Relaxed structures: Pbam PbZrO3(100) on Pnma LaScO3(001)

1 cell of PbZrO3(100) on 2 of LaScO3(001), with [001] along [010]; the film is strained by −1.3% and −2.0% in the plane and +1.7% along its normal. The learned potential PET-MAD placed the film on the substrate, for up to three pairs of terminations. DFT then relaxed up to 6 Å on each side of the interface, with the rest of the substrate held and the rest of the film rigid, and the same atoms of each slab alone.

The interface (La28O168Pb28Sc28Zr28), relaxed in r2SCAN+rVV10:
280
Lattice="0 8.0829 0 -11.5723 0 0 0 0 56" pbc="T T F"
O -7.937 0.083 6.881
O -2.151 0.083 6.881
O -9.595 3.937 6.949
O -3.809 3.937 6.949
O -11.326 6.12 7.391
O -5.54 6.12 7.391
La -8.536 2.162 7.84
La -2.749 2.162 7.84
La -8.882 6.165 7.791
La -3.096 6.165 7.791
Sc -6.123 8.001 7.839
Sc -0.337 8.001 7.839
Sc -11.382 4.121 7.866
Sc -5.595 4.121 7.866
O -5.979 2.027 8.121
O -0.193 2.027 8.121
O -7.498 4.418 8.915
O -1.712 4.418 8.915
O -7.289 7.495 9.324
O -1.502 7.495 9.324
O -10.257 7.734 9.365
O -4.471 7.734 9.365
O -10.463 4.314 9.623
O -4.676 4.314 9.623
O -8.846 2.021 10.15
O -3.06 2.021 10.15
La -5.962 6.052 10.626
La -0.176 6.052 10.626
La -11.323 2.026 10.704
La -5.537 2.026 10.704
Sc -8.645 4.052 10.688
Sc -2.858 4.052 10.688
Sc -8.673 8.072 10.709
Sc -2.887 8.072 10.709
O -8.525 6.041 11.271
O -2.739 6.041 11.271
O -6.945 3.619 11.818
O -1.159 3.619 11.818
O -6.984 0.496 11.898
O -1.198 0.496 11.898
O -9.86 0.427 12.361
O -4.073 0.427 12.361
O -9.86 3.614 12.361
O -4.073 3.614 12.361
O -11.384 6.062 12.954
O -5.598 6.062 12.954
Sc -5.786 0 13.518
Sc 0 0 13.518
La -8.425 2.021 13.456
La -2.639 2.021 13.456
Sc -5.786 4.041 13.518
Sc 0 4.041 13.518
La -8.933 6.062 13.58
La -3.147 6.062 13.58
O -5.974 2.021 14.082
O -0.188 2.021 14.082
O -7.499 4.469 14.675
O -1.713 4.469 14.675
O -7.499 7.655 14.675
O -1.713 7.655 14.675
O -10.392 4.469 15.197
O -4.606 4.469 15.197
O -10.392 7.655 15.197
O -4.606 7.655 15.197
O -8.867 2.021 15.79
O -3.081 2.021 15.79
La -6.04 6.062 16.292
La -0.254 6.062 16.292
Sc -8.679 0 16.354
Sc -2.893 0 16.354
La -11.319 2.021 16.416
La -5.532 2.021 16.416
Sc -8.679 4.041 16.354
Sc -2.893 4.041 16.354
O -8.491 6.062 16.918
O -2.705 6.062 16.918
O -6.966 0.427 17.511
O -1.18 0.427 17.511
O -6.966 3.614 17.511
O -1.18 3.614 17.511
O -9.86 0.427 18.034
O -4.073 0.427 18.034
O -9.86 3.614 18.034
O -4.073 3.614 18.034
O -11.384 6.062 18.626
O -5.598 6.062 18.626
La -8.425 2.021 19.128
La -2.639 2.021 19.128
Sc -5.786 0 19.19
Sc 0 0 19.19
Sc -5.786 4.041 19.19
Sc 0 4.041 19.19
La -8.933 6.062 19.252
La -3.147 6.062 19.252
O -5.974 2.021 19.754
O -0.188 2.021 19.754
O -7.499 4.469 20.347
O -1.713 4.469 20.347
O -7.499 7.655 20.347
O -1.713 7.655 20.347
O -10.385 7.609 20.827
O -4.599 7.612 20.804
O -10.422 4.433 20.908
O -4.618 4.477 20.861
O -8.835 2.035 21.495
O -3.018 2.025 21.473
Sc -8.698 4.042 22.013
Sc -2.922 4.04 21.985
La -6.007 6.075 22.01
La -0.257 6.054 22.014
Sc -8.706 8.077 22.015
Sc -2.921 8.082 21.989
La -11.402 2.032 22.082
La -5.59 1.976 22.128
O -2.736 6.055 22.503
O -8.532 6.059 22.552
O -6.913 3.744 23.085
O -1.105 3.765 23.062
O -7.143 0.318 23.432
O -1.365 0.264 23.391
O -4.299 0.436 23.408
O -10.104 0.533 23.432
O -4.086 3.682 23.66
O -9.859 3.727 23.878
O -5.519 6.053 24.481
O -11.49 6.066 24.589
Sc -5.857 4.008 24.749
La -2.821 1.976 24.838
La -3.001 6.081 24.812
Sc -11.39 0.108 24.854
La -8.451 1.965 24.876
Sc -0.279 3.973 24.87
La -8.909 5.875 24.894
Sc -5.61 0.032 24.991
O -5.745 2.063 25.163
O -0.368 1.985 25.258
O -2.098 4.217 25.679
O -7.636 4.083 25.763
O -9.612 7.977 25.922
O -3.716 0.013 25.955
O -6.578 8.051 26.934
O -8.545 1.998 27.276
O -8.555 5.924 27.351
Zr -8.501 7.972 27.629
Pb -4.817 1.341 27.81
Zr -8.117 3.926 27.872
Pb -4.966 5.685 28.079
O -6.465 3.836 28.88
O -4.217 7.651 28.991
O -3.738 4.22 29.186
O -0.641 0.246 29.319
O -9.406 3.954 29.357
O -9.091 7.899 29.515
O -0.993 3.548 29.714
Pb -2.005 1.606 30.306
O -5.212 1.731 30.364
Pb -2.162 5.376 30.351
O -5.553 5.879 30.413
Zr -10.848 3.811 30.726
Zr -5.111 3.757 30.701
Zr -10.858 7.865 30.652
O -11.217 5.856 30.945
Zr -5.036 7.821 30.899
Pb -7.982 1.822 30.977
Pb -7.999 5.852 31.087
O -10.43 1.813 31.154
O -6.759 7.981 31.941
O -6.647 3.732 32.036
O -3.576 4.036 32.083
O -0.763 0.196 32.271
O -9.459 4.194 32.324
O -3.713 7.674 32.32
O -9.518 7.527 32.371
O -0.6 3.563 32.498
O -8.203 1.816 33.378
Pb -10.911 1.776 33.463
Pb -10.812 5.824 33.466
O -7.6 5.857 33.571
Zr -2.202 3.839 33.678
Zr -2.204 7.878 33.681
Zr -7.99 3.839 33.788
Zr -7.989 7.878 33.784
O -1.814 5.856 33.899
Pb -5.136 1.811 33.975
O -2.556 1.817 34.042
Pb -5.06 5.862 34.02
O -6.411 0.055 35.058
O -6.418 3.565 35.063
O -9.43 4.017 35.229
O -3.636 4.214 35.231
O -3.644 7.495 35.224
O -9.423 7.694 35.23
O -0.863 0.063 35.391
O -0.865 3.576 35.391
O -4.72 1.813 36.41
Pb -2.221 5.854 36.435
Pb -2.145 1.825 36.476
O -5.464 5.856 36.55
Zr -10.865 3.833 36.671
Zr -10.864 7.871 36.668
Zr -5.079 3.836 36.773
Zr -5.078 7.874 36.775
O -11.252 5.855 36.888
O -10.505 1.811 37.035
Pb -7.933 1.822 36.967
Pb -8.007 5.849 37.006
O -6.65 0.062 38.052
O -6.654 3.58 38.05
O -3.645 4.015 38.218
O -9.423 4.22 38.213
O -9.43 7.497 38.219
O -3.637 7.69 38.214
O -0.627 0.05 38.384
O -0.633 3.563 38.379
O -8.342 1.818 39.397
Pb -10.847 5.861 39.423
Pb -10.924 1.803 39.467
O -7.6 5.857 39.548
Zr -2.202 3.839 39.655
Zr -2.204 7.878 39.659
Zr -7.99 3.839 39.766
Zr -7.989 7.878 39.762
O -1.814 5.856 39.876
Pb -5.136 1.811 39.953
O -2.556 1.817 40.019
Pb -5.06 5.862 39.997
O -6.411 0.055 41.036
O -6.418 3.565 41.041
O -9.43 4.017 41.206
O -3.636 4.214 41.208
O -3.644 7.495 41.202
O -9.423 7.694 41.207
O -0.863 0.063 41.368
O -0.865 3.576 41.368
O -4.72 1.813 42.388
Pb -2.221 5.854 42.412
Pb -2.145 1.825 42.453
O -5.464 5.856 42.528
Zr -10.865 3.833 42.648
Zr -10.864 7.871 42.645
Zr -5.079 3.836 42.75
Zr -5.078 7.874 42.753
Pb -7.933 1.822 42.944
O -11.252 5.855 42.865
O -10.505 1.811 43.013
Pb -8.007 5.849 42.984
O -6.679 0.06 43.955
O -6.591 3.512 44.056
O -3.582 3.991 44.144
O -9.402 4.223 44.14
O -9.418 7.486 44.152
O -3.685 7.64 44.276
O -0.585 3.615 44.399
O -0.623 8.066 44.377
O -8.37 1.826 45.295
Pb -10.791 5.834 45.332
Pb -10.903 1.816 45.406
O -7.612 5.876 45.471
Zr -2.243 3.868 45.596
Zr -7.968 7.92 45.716
Zr -2.218 7.851 45.662
Zr -7.899 3.843 45.763
O -1.775 5.824 45.949
O -2.254 1.799 46.028
Pb -5.195 1.962 46.145
Pb -5.181 6.194 46.228
O -6.311 0.01 46.8
O -6.457 3.495 47.009
O -9.466 3.938 47.101
O -9.445 7.802 47.133
O -3.389 3.943 47.338
O -3.508 7.463 47.27
O -0.757 3.633 47.535
O -0.824 7.996 47.512
Pb -2.266 2.044 48.277
Pb -2.322 5.837 48.287
Zr -10.692 3.821 48.545
Zr -10.761 7.881 48.518
O -10.858 5.847 49.105
O -10.722 1.805 49.156
